Relaxed structures: I-42d CuGaS2(101) on I4/mcm SrS2(100)

3 cells of CuGaS2(101) on 2 of SrS2(100), with [13-1] along [011]; the film is strained by +4.0% and −4.1% in the plane and +0.5% along its normal. The learned potential PET-MAD placed the film on the substrate, for up to three pairs of terminations. DFT then relaxed up to 6 Å on each side of the interface, with the rest of the substrate held and the rest of the film rigid, and the same atoms of each slab alone.

The interface (30 Cu, 30 Ga, 108 S and 24 Sr atoms), relaxed in r2SCAN+rVV10:
192
Lattice="6.1029 7.6353 0 -6.1029 7.6353 0 0 0 56" pbc="T T F"
S -0.886 3.818 7.353
S -5.211 7.635 7.353
S 0.892 7.635 7.353
S -0.886 11.453 7.353
Sr -3.047 5.727 8.248
Sr 3.056 5.727 8.248
Sr -3.05 9.545 8.249
Sr 3.053 9.545 8.249
S 0.667 3.82 8.788
S -0.66 7.636 8.784
S 5.442 7.636 8.784
S 0.667 11.455 8.788
S -2.348 3.818 10.47
S -3.752 7.637 10.469
S 2.351 7.637 10.469
S -2.348 11.454 10.47
Sr 0.003 1.909 11.167
Sr 0 5.726 11.168
Sr 0.003 9.544 11.167
Sr 0 13.361 11.168
S 2.275 3.819 11.973
S -2.271 7.639 11.973
S 3.831 7.639 11.973
S 2.275 11.455 11.973
S -0.743 3.818 13.503
S -5.36 7.635 13.503
S 0.743 7.635 13.503
S -0.743 11.453 13.503
Sr -3.051 5.726 14.247
Sr 3.051 5.726 14.247
Sr -3.051 9.544 14.247
Sr 3.051 9.544 14.247
S 0.743 3.818 14.99
S -0.743 7.635 14.99
S 5.359 7.635 14.99
S 0.743 11.453 14.99
S -2.308 3.818 16.555
S -3.795 7.635 16.555
S 2.308 7.635 16.555
S -2.308 11.453 16.555
Sr 0 1.909 17.298
Sr 0 5.726 17.298
Sr 0 9.544 17.298
Sr 0 13.362 17.298
S 2.308 3.818 18.042
S -2.308 7.635 18.042
S 3.795 7.635 18.042
S 2.308 11.453 18.042
S -0.751 3.813 19.523
S -5.383 7.623 19.614
S 0.777 7.644 19.637
S -0.715 11.444 19.578
Sr -3.046 5.708 20.335
Sr -3.033 9.566 20.332
Sr 3.05 5.706 20.384
Sr 3.05 9.541 20.369
S 0.714 3.811 21.044
S 5.294 7.599 21.078
S -0.733 7.696 21.11
S 0.713 11.4 21.137
S -3.835 7.649 22.528
S -2.166 3.783 22.607
S -2.274 11.439 22.642
S 2.393 7.63 22.885
Sr 0.009 1.872 23.265
Sr -0.033 5.749 23.252
Sr 0.039 13.326 23.356
Sr -0.03 9.52 23.556
S 2.196 3.786 23.985
S 2.336 11.552 23.986
S -2.411 7.664 24.099
S 3.756 7.047 24.47
Cu 2.337 5.532 25.493
Cu -3.874 8.019 25.731
Cu 2.032 10.657 25.931
S 0.322 6.701 25.974
S 0.021 11.744 26.013
S 0.308 1.441 26.081
Cu 4.447 7.948 26.512
Cu -1.32 5.603 27.019
Cu -1.556 10.631 27.122
S 2.639 4.105 27.299
S -3.399 6.462 27.32
S 2.685 9.141 27.333
Ga 0.881 2.694 27.847
Ga 0.777 12.891 27.845
Ga 0.86 7.805 27.852
S 5.09 6.626 28.379
S -0.946 3.972 28.471
S -0.988 9.036 28.505
Ga 3.313 5.343 29.089
Ga -2.835 7.789 29.099
Ga 3.29 10.428 29.123
S 1.474 6.58 29.681
S -4.614 9.098 29.684
S 1.433 11.664 29.68
Cu -0.336 5.293 30.235
Cu 5.747 7.83 30.217
Cu -0.373 10.384 30.249
S -2.175 6.516 30.874
S 3.92 9.088 30.86
S -2.19 11.649 30.852
Cu 2.081 2.778 31.451
Cu -4.022 5.323 31.451
Cu 2.081 7.868 31.451
S 0.244 4.014 32.042
S 0.244 9.104 32.042
S 0.244 14.194 32.042
Ga -1.598 2.766 32.637
Ga -1.598 7.857 32.637
Ga -1.598 12.947 32.637
S 2.677 6.578 33.234
S -3.426 9.123 33.234
S 2.677 11.668 33.234
Ga 0.845 5.311 33.824
Ga -5.258 7.856 33.824
Ga 0.845 10.401 33.824
S -0.992 1.475 34.421
S -0.992 6.565 34.421
S -0.992 11.655 34.421
Cu -2.826 5.325 35.019
Cu 3.277 7.87 35.019
Cu -2.826 10.415 35.019
S 1.429 4.002 35.608
S -4.674 6.547 35.608
S 1.429 9.092 35.608
Cu -0.416 2.777 36.207
Cu -0.416 7.868 36.207
Cu -0.416 12.958 36.207
S -2.253 4.014 36.798
S 3.85 6.559 36.798
S -2.253 9.104 36.798
Ga 2.008 5.312 37.393
Ga -4.095 7.857 37.393
Ga 2.008 10.402 37.393
S 0.18 1.488 37.99
S 0.18 6.578 37.99
S 0.18 11.668 37.99
Ga -1.651 5.311 38.58
Ga 4.451 7.856 38.58
Ga -1.651 10.401 38.58
S 2.614 4.02 39.177
S -3.489 6.565 39.177
S 2.614 9.11 39.177
Cu 0.78 2.78 39.775
Cu 0.78 7.87 39.775
Cu 0.78 12.961 39.775
S -1.068 4.002 40.364
S 5.035 6.547 40.364
S -1.068 9.092 40.364
Cu 3.19 5.323 40.962
Cu -2.913 7.868 40.962
Cu 3.19 10.413 40.962
S 1.353 6.559 41.554
S -4.75 9.104 41.554
S 1.353 11.649 41.554
Ga -0.489 5.312 42.149
Ga 5.614 7.857 42.149
Ga -0.489 10.402 42.149
S -2.317 6.578 42.746
S 3.786 9.123 42.746
S -2.317 11.668 42.746
Ga 1.955 2.766 43.336
Ga -4.148 5.311 43.336
Ga 1.955 7.856 43.336
S 0.14 4.03 43.933
S 0.14 9.12 43.933
S 0.14 14.21 43.933
Cu -1.722 2.828 44.518
Cu -1.722 7.918 44.518
Cu -1.722 13.008 44.518
S 2.548 6.576 45.136
S -3.555 9.121 45.136
S 2.548 11.666 45.136
Cu 0.773 5.206 45.801
Cu -5.33 7.751 45.801
Cu 0.773 10.296 45.801
S -1.078 1.426 46.207
S -1.078 6.516 46.207
S -1.078 11.607 46.207
Ga -2.963 5.328 46.973
Ga 3.139 7.873 46.973
Ga -2.963 10.418 46.973
Ga -0.58 3.162 47.52
Ga -0.58 8.252 47.52
Ga -0.58 13.343 47.52
S 1.422 4.104 47.691
S -4.68 6.649 47.691
S 1.422 9.194 47.691
S -2.211 4.057 48.658
S 3.892 6.602 48.658
S -2.211 9.148 48.658

The strained slab of I-42d CuGaS2(101) alone (30 Cu, 30 Ga and 60 S atoms), relaxed in r2SCAN+rVV10:
120
Lattice="6.1029 7.6353 0 -6.1029 7.6353 0 0 0 35.84" pbc="T T F"
S 0.124 1.804 6.505
S 0.124 6.895 6.505
S 0.124 11.984 6.505
Cu 1.503 5.37 7
Cu -4.599 7.915 7
Cu 1.504 10.46 7
Cu -1.216 5.597 7.696
Cu 4.886 8.142 7.696
Cu -1.218 10.688 7.696
S 2.744 3.935 7.979
S -3.358 6.479 7.979
S 2.745 9.025 7.979
Ga 0.82 2.668 8.47
Ga 0.82 7.759 8.47
Ga 0.82 12.849 8.47
S -0.959 3.999 9.192
S 5.144 6.544 9.192
S -0.959 9.089 9.192
Ga 3.288 5.304 9.764
Ga -2.815 7.849 9.764
Ga 3.288 10.394 9.764
S 1.468 6.568 10.348
S -4.634 9.113 10.348
S 1.468 11.658 10.348
Cu -0.346 5.316 10.951
Cu 5.757 7.861 10.951
Cu -0.346 10.406 10.951
S -2.191 6.543 11.539
S 3.912 9.088 11.539
S -2.191 11.633 11.539
Cu 2.082 2.769 12.132
Cu -4.021 5.314 12.132
Cu 2.082 7.86 12.132
S 0.245 4.006 12.724
S 0.245 9.096 12.724
S 0.245 14.186 12.724
Ga -1.597 2.758 13.319
Ga -1.597 7.849 13.319
Ga -1.597 12.939 13.319
S 2.678 6.57 13.915
S -3.425 9.115 13.915
S 2.678 11.66 13.915
Ga 0.846 5.303 14.506
Ga -5.257 7.848 14.506
Ga 0.846 10.393 14.506
S -0.991 1.467 15.103
S -0.991 6.557 15.103
S -0.991 11.647 15.103
Cu -2.825 5.317 15.7
Cu 3.278 7.862 15.7
Cu -2.825 10.407 15.7
S 1.429 3.994 16.29
S -4.673 6.539 16.29
S 1.429 9.084 16.29
Cu -0.415 2.769 16.888
Cu -0.415 7.86 16.888
Cu -0.415 12.95 16.888
S -2.252 4.006 17.48
S 3.851 6.551 17.48
S -2.252 9.096 17.48
Ga 2.009 5.303 18.075
Ga -4.094 7.849 18.075
Ga 2.009 10.394 18.075
S 0.181 1.48 18.671
S 0.181 6.57 18.671
S 0.181 11.66 18.671
Ga -1.651 5.303 19.262
Ga 4.452 7.848 19.262
Ga -1.651 10.393 19.262
S 2.615 4.012 19.859
S -3.488 6.557 19.859
S 2.615 9.102 19.859
Cu 0.781 2.772 20.456
Cu 0.781 7.862 20.456
Cu 0.781 12.953 20.456
S -1.067 3.994 21.046
S 5.036 6.539 21.046
S -1.067 9.084 21.046
Cu 3.191 5.314 21.644
Cu -2.912 7.86 21.644
Cu 3.191 10.405 21.644
S 1.354 6.551 22.235
S -4.749 9.096 22.235
S 1.354 11.641 22.235
Ga -0.488 5.303 22.831
Ga 5.615 7.849 22.831
Ga -0.488 10.394 22.831
S -2.316 6.57 23.427
S 3.787 9.115 23.427
S -2.316 11.66 23.427
Ga 1.956 2.758 24.018
Ga -4.147 5.303 24.018
Ga 1.956 7.848 24.018
S 0.141 4.022 24.615
S 0.141 9.112 24.615
S 0.141 14.202 24.615
Cu -1.721 2.82 25.2
Cu -1.721 7.91 25.2
Cu -1.721 13 25.2
S 2.549 6.568 25.818
S -3.554 9.113 25.818
S 2.549 11.658 25.818
Cu 0.774 5.197 26.482
Cu -5.329 7.743 26.482
Cu 0.774 10.288 26.482
S -1.077 1.418 26.889
S -1.077 6.508 26.889
S -1.077 11.598 26.889
Ga -2.963 5.32 27.655
Ga 3.14 7.865 27.655
Ga -2.963 10.41 27.655
Ga -0.579 3.154 28.202
Ga -0.579 8.244 28.202
Ga -0.579 13.335 28.202
S 1.423 4.096 28.373
S -4.68 6.641 28.373
S 1.423 9.186 28.373
S -2.21 4.049 29.34
S 3.893 6.594 29.34
S -2.21 9.139 29.34

The interface (30 Cu, 30 Ga, 108 S and 24 Sr atoms), relaxed in r2SCAN+rVV10:
192
Lattice="6.1029 7.6353 0 -6.1029 7.6353 0 0 0 56" pbc="T T F"
S -0.886 3.818 7.446
S -5.211 7.635 7.445
S 0.892 7.635 7.445
S -0.886 11.453 7.446
Sr -3.047 5.727 8.34
Sr 3.056 5.727 8.34
Sr -3.05 9.545 8.342
Sr 3.053 9.545 8.342
S 0.667 3.82 8.88
S -0.66 7.636 8.876
S 5.442 7.636 8.876
S 0.667 11.455 8.88
S -2.348 3.818 10.563
S -3.752 7.637 10.562
S 2.351 7.637 10.562
S -2.348 11.454 10.563
Sr 0.003 1.909 11.259
Sr 0 5.726 11.26
Sr 0.003 9.544 11.259
Sr 0 13.361 11.26
S 2.275 3.819 12.065
S -2.271 7.639 12.066
S 3.831 7.639 12.066
S 2.275 11.455 12.065
S -0.743 3.818 13.596
S -5.36 7.635 13.596
S 0.743 7.635 13.596
S -0.743 11.453 13.596
Sr -3.051 5.726 14.339
Sr 3.051 5.726 14.339
Sr -3.051 9.544 14.339
Sr 3.051 9.544 14.339
S 0.743 3.818 15.083
S -0.743 7.635 15.083
S 5.359 7.635 15.083
S 0.743 11.453 15.083
S -2.308 3.818 16.648
S -3.795 7.635 16.648
S 2.308 7.635 16.648
S -2.308 11.453 16.648
Sr 0 1.909 17.391
Sr 0 5.726 17.391
Sr 0 9.544 17.391
Sr 0 13.362 17.391
S 2.308 3.818 18.134
S -2.308 7.635 18.134
S 3.795 7.635 18.134
S 2.308 11.453 18.134
S 0.677 7.634 19.645
S -0.706 3.821 19.743
S -5.359 7.638 19.698
S -0.75 11.443 19.727
Sr -3.083 5.722 20.412
Sr 3.117 9.513 20.426
Sr -3.117 9.56 20.449
Sr 3.088 5.753 20.451
S -0.849 7.613 21.102
S 0.79 3.806 21.241
S 0.801 11.45 21.159
S 5.466 7.637 21.313
S 2.135 7.644 22.544
S -2.234 3.688 22.715
S -2.245 11.673 22.814
S -3.877 7.75 22.898
Sr -0.05 9.502 23.258
Sr 0.018 5.75 23.362
Sr 0.177 13.304 23.59
Sr -0.023 1.938 23.946
S 3.686 7.642 23.959
S 2.383 11.114 24.177
S -2.331 7.506 24.305
S 2.538 4.325 24.427
S -0.777 4.522 25.843
Ga 3.346 6.157 25.919
S 5.544 7.211 25.911
S -0.835 10.061 25.89
Ga -2.577 8.7 26.347
Ga -2.803 3.667 26.364
S 1.468 7.331 26.61
S 1.59 2.197 26.767
S 1.535 12.577 26.928
Ga -0.176 6.025 27.472
Ga -0.178 0.998 27.604
Ga -0.274 11.361 27.619
S 3.928 4.941 27.966
S 3.946 9.795 27.999
S -2.025 7.293 28.057
Cu 2.233 3.551 28.547
Cu 2.085 8.534 28.498
Cu -3.887 6.141 28.728
S 0.363 4.722 29.256
S 0.354 9.886 29.251
S -5.743 7.316 29.356
Cu -1.507 3.471 29.771
Cu 4.569 6.09 29.828
Cu -1.476 8.631 29.828
S -3.291 4.769 30.438
S 2.744 7.362 30.397
S -3.3 9.904 30.391
Ga 0.954 6.067 31.014
Ga 0.966 11.164 31.028
Ga -5.113 8.663 31.059
S -0.859 2.26 31.617
S -0.859 7.35 31.617
S -0.859 12.44 31.617
Ga -2.691 6.083 32.208
Ga 3.412 8.628 32.208
Ga -2.691 11.173 32.208
S 1.575 4.792 32.804
S -4.528 7.337 32.804
S 1.575 9.882 32.804
Cu -0.259 3.552 33.402
Cu -0.259 8.642 33.402
Cu -0.259 13.732 33.402
S -2.107 4.774 33.992
S 3.995 7.319 33.992
S -2.107 9.864 33.992
Cu 2.151 6.095 34.59
Cu -3.952 8.64 34.59
Cu 2.151 11.185 34.59
S 0.314 2.241 35.181
S 0.314 7.331 35.181
S 0.314 12.421 35.181
Ga -1.528 6.083 35.777
Ga 4.575 8.629 35.777
Ga -1.528 11.174 35.777
S 2.747 4.805 36.373
S -3.356 7.35 36.373
S 2.747 9.895 36.373
Ga 0.915 3.538 36.963
Ga 0.915 8.628 36.963
Ga 0.915 13.718 36.963
S -0.922 4.792 37.56
S 5.181 7.337 37.56
S -0.922 9.882 37.56
Cu -2.756 3.552 38.158
Cu 3.347 6.097 38.158
Cu -2.756 8.642 38.158
S 1.499 2.229 38.747
S 1.499 7.319 38.747
S 1.499 12.409 38.747
Cu -0.346 1.004 39.346
Cu -0.346 6.095 39.346
Cu -0.346 11.185 39.346
S -2.183 7.331 39.937
S 3.92 9.876 39.937
S -2.183 12.421 39.937
Ga 2.078 3.538 40.532
Ga -4.025 6.083 40.532
Ga 2.078 8.629 40.532
S 0.25 4.805 41.129
S -5.853 7.35 41.129
S 0.25 9.895 41.129
Ga -1.581 3.538 41.719
Ga 4.522 6.083 41.719
Ga -1.581 8.628 41.719
S -3.419 4.792 42.316
S 2.684 7.337 42.316
S -3.419 9.882 42.316
Cu 0.85 6.097 42.914
Cu -5.253 8.642 42.914
Cu 0.85 11.187 42.914
S -0.998 2.229 43.503
S -0.998 7.319 43.503
S -0.998 12.409 43.503
Cu -2.835 6.093 44.104
Cu 3.268 8.638 44.104
Cu -2.835 11.183 44.104
S 1.455 4.802 44.697
S -4.648 7.348 44.697
S 1.455 9.893 44.697
Ga -0.367 3.538 45.276
Ga -0.367 8.628 45.276
Ga -0.367 13.719 45.276
S -2.214 4.779 45.857
S 3.889 7.324 45.857
S -2.214 9.869 45.857
Ga 2.099 6.004 46.58
Ga -4.004 8.549 46.58
Ga 2.099 11.094 46.58
S 0.16 2.163 47.05
S 0.16 7.253 47.05
S 0.16 12.343 47.05
Cu -1.987 6.396 47.357
Cu 4.116 8.941 47.357
Cu -1.987 11.486 47.357
Cu 1.389 3.619 48.007
Cu -4.714 6.164 48.007
Cu 1.389 8.709 48.007
S 2.768 5.129 48.548
S -3.335 7.674 48.548
S 2.768 10.22 48.548

The strained slab of I-42d CuGaS2(101) alone (30 Cu, 30 Ga and 60 S atoms), relaxed in r2SCAN+rVV10:
120
Lattice="6.1029 7.6353 0 -6.1029 7.6353 0 0 0 36" pbc="T T F"
S -0.959 4.815 6.569
S 5.143 7.36 6.569
S -0.96 9.905 6.57
S 1.511 2.317 7.559
S 1.511 7.407 7.559
S 1.511 12.498 7.559
Ga -2.591 3.916 7.705
Ga 3.511 6.461 7.705
Ga -2.592 9.005 7.705
Ga -0.207 0.989 8.254
Ga -0.207 6.08 8.254
Ga -0.207 11.17 8.254
S -2.09 7.275 9.019
S 4.013 9.82 9.019
S -2.09 12.365 9.019
Cu 2.147 3.452 9.436
Cu -3.956 5.997 9.436
Cu 2.147 8.542 9.435
S 0.37 4.791 10.09
S -5.733 7.336 10.09
S 0.37 9.881 10.09
Cu -1.461 3.566 10.716
Cu 4.642 6.111 10.716
Cu -1.461 8.656 10.716
S -3.315 4.797 11.302
S 2.787 7.342 11.302
S -3.315 9.887 11.302
Ga 0.964 6.07 11.89
Ga -5.139 8.615 11.89
Ga 0.964 11.16 11.89
S -0.845 2.265 12.496
S -0.845 7.355 12.496
S -0.845 12.446 12.496
Ga -2.677 6.088 13.087
Ga 3.426 8.633 13.087
Ga -2.677 11.179 13.087
S 1.589 4.797 13.684
S -4.514 7.342 13.684
S 1.589 9.887 13.684
Cu -0.245 3.557 14.281
Cu -0.245 8.648 14.281
Cu -0.245 13.738 14.281
S -2.093 4.779 14.871
S 4.009 7.325 14.871
S -2.093 9.87 14.871
Cu 2.165 6.1 15.469
Cu -3.938 8.645 15.469
Cu 2.165 11.19 15.469
S 0.328 2.246 16.06
S 0.328 7.336 16.06
S 0.328 12.427 16.06
Ga -1.514 6.089 16.656
Ga 4.589 8.634 16.656
Ga -1.514 11.179 16.656
S 2.761 4.81 17.252
S -3.342 7.355 17.252
S 2.761 9.9 17.252
Ga 0.929 3.543 17.843
Ga 0.929 8.633 17.843
Ga 0.929 13.724 17.843
S -0.908 4.797 18.439
S 5.195 7.342 18.439
S -0.908 9.887 18.439
Cu -2.742 3.557 19.037
Cu 3.361 6.103 19.037
Cu -2.742 8.648 19.037
S 1.513 2.234 19.627
S 1.513 7.325 19.627
S 1.513 12.415 19.627
Cu -0.332 1.01 20.225
Cu -0.332 6.1 20.225
Cu -0.332 11.19 20.225
S -2.169 7.336 20.816
S 3.934 9.882 20.816
S -2.169 12.427 20.816
Ga 2.092 3.544 21.412
Ga -4.011 6.089 21.412
Ga 2.092 8.634 21.412
S 0.264 4.81 22.008
S -5.839 7.355 22.008
S 0.264 9.9 22.008
Ga -1.567 3.543 22.599
Ga 4.536 6.088 22.599
Ga -1.567 8.633 22.599
S -3.405 4.797 23.195
S 2.698 7.342 23.195
S -3.405 9.887 23.195
Cu 0.864 6.103 23.793
Cu -5.239 8.648 23.793
Cu 0.864 11.193 23.793
S -0.984 2.234 24.383
S -0.984 7.325 24.383
S -0.984 12.415 24.383
Cu -2.821 6.098 24.983
Cu 3.282 8.643 24.983
Cu -2.821 11.188 24.983
S 1.469 4.808 25.576
S -4.634 7.353 25.576
S 1.469 9.898 25.576
Ga -0.353 3.544 26.155
Ga -0.353 8.634 26.155
Ga -0.353 13.724 26.155
S -2.2 4.784 26.736
S 3.903 7.33 26.736
S -2.2 9.875 26.736
Ga 2.113 6.009 27.46
Ga -3.99 8.554 27.46
Ga 2.113 11.1 27.46
S 0.174 2.168 27.929
S 0.174 7.258 27.929
S 0.174 12.348 27.929
Cu -1.973 6.402 28.236
Cu 4.13 8.947 28.236
Cu -1.973 11.492 28.236
Cu 1.403 3.624 28.887
Cu -4.7 6.169 28.887
Cu 1.403 8.714 28.887
S 2.782 5.135 29.427
S -3.321 7.68 29.427
S 2.782 10.225 29.427
